Relaxed surfaces of Fe3Al2Si3 (P-1)

Miller indices refer to the conventional cell with roughly a = 4.7 Å, b = 6.3 Å, c = 7.5 Å, alpha = 101.4°, beta = 105.9°, gamma = 101.2°. A slab's termination, or an adsorbate's site, needn't be the most stable one. Unless it was free, the lattice is the bulk crystal's, which may come from another functional.

A (10-1) slab (8 Al, 12 Fe and 12 Si atoms), relaxed in r2SCAN:
32
Lattice="6.2702 0 0 -2.3553 7.1012 0 0 0 21.6597" pbc="T T F"
Al 0.128 6.293 7.114
Si 0.098 0.44 7.437
Fe 1.309 2.411 7.357
Si -0.541 3.581 7.498
Al 3.649 1.671 7.758
Si 2.36 4.391 7.819
Fe 4.475 5.317 8.166
Fe 2.134 6.6 8.305
Fe 1.808 0.5 9.048
Fe -0.499 1.82 9.261
Si 1.634 2.742 9.562
Al 0.353 5.431 9.619
Si 4.707 3.672 9.739
Si 3.812 6.689 9.95
Al 3.821 0.782 10.238
Fe 2.747 4.661 10.279
Al 1.611 0.498 11.421
Fe 0.33 3.721 11.381
Si 5.535 1.692 11.71
Si 4.639 4.71 11.921
Al 2.724 2.95 12.04
Si 1.443 5.639 12.098
Fe 3.575 6.562 12.399
Fe 3.623 0.78 12.612
Fe 0.942 1.781 13.355
Fe 4.872 3.064 13.494
Si 0.717 3.99 13.841
Al -0.572 6.711 13.902
Si 5.333 0.84 14.222
Si 3.617 4.801 14.162
Fe 1.767 5.97 14.303
Al 2.948 2.088 14.546

A (10-1) slab with F added as an adsorbate (8 Al, 1 F, 12 Fe and 12 Si atoms), relaxed in r2SCAN with the first 16 atoms held:
33
Lattice="6.2702 0 0 -2.3553 7.1012 0 0 0 21.6597" pbc="T T F"
Al 0.128 6.293 5.864
Fe 1.309 2.411 6.107
Si 0.098 0.44 6.187
Si -0.541 3.581 6.248
Al 3.649 1.671 6.508
Si 2.36 4.391 6.569
Fe 4.475 5.317 6.916
Fe 2.134 6.6 7.055
Fe 1.808 0.5 7.798
Fe -0.499 1.82 8.011
Si 1.634 2.742 8.312
Al 0.353 5.431 8.369
Si 4.707 3.672 8.489
Si 3.812 6.689 8.7
Al 3.821 0.782 8.988
Fe 2.747 4.661 9.029
Fe 0.338 3.732 10.12
Al 1.631 0.48 10.172
Si 5.542 1.68 10.437
Si 4.643 4.711 10.652
Al 2.724 2.952 10.826
Si 1.451 5.639 10.842
Fe 3.576 6.558 11.135
Fe 3.62 0.782 11.443
Fe 0.932 1.787 12.047
Fe 4.881 3.056 12.187
Si 0.715 3.979 12.576
Al -0.594 6.723 12.658
Si 3.655 4.801 12.89
Si 5.387 0.834 12.967
Fe 1.782 5.955 13.034
Al 2.901 2.161 13.444
F 2.883 2.118 15.101

A (10-1) slab with F added as an adsorbate (8 Al, 1 F, 12 Fe and 12 Si atoms), relaxed in r2SCAN with the first 16 atoms held:
33
Lattice="6.2702 0 0 -2.3553 7.1012 0 0 0 21.6597" pbc="T T F"
Al 0.128 6.293 5.864
Fe 1.309 2.411 6.107
Si 0.098 0.44 6.187
Si -0.541 3.581 6.248
Al 3.649 1.671 6.508
Si 2.36 4.391 6.569
Fe 4.475 5.317 6.916
Fe 2.134 6.6 7.055
Fe 1.808 0.5 7.798
Fe -0.499 1.82 8.011
Si 1.634 2.742 8.312
Al 0.353 5.431 8.369
Si 4.707 3.672 8.489
Si 3.812 6.689 8.7
Al 3.821 0.782 8.988
Fe 2.747 4.661 9.029
Fe 0.336 3.718 10.11
Al 1.64 0.419 10.205
Si 5.559 1.679 10.453
Al 2.74 2.925 10.73
Si 4.648 4.719 10.654
Si 1.433 5.642 10.862
Fe 3.568 6.555 11.172
Fe 3.629 0.78 11.407
Fe 0.958 1.779 12.084
Fe 4.908 3.083 12.217
Si 0.775 3.951 12.537
Al -0.634 6.811 12.804
Si 3.662 4.817 12.903
Si 5.354 0.855 12.995
Fe 1.803 5.937 13.068
Al 2.93 2.261 13.254
F 0.16 6.372 14.298
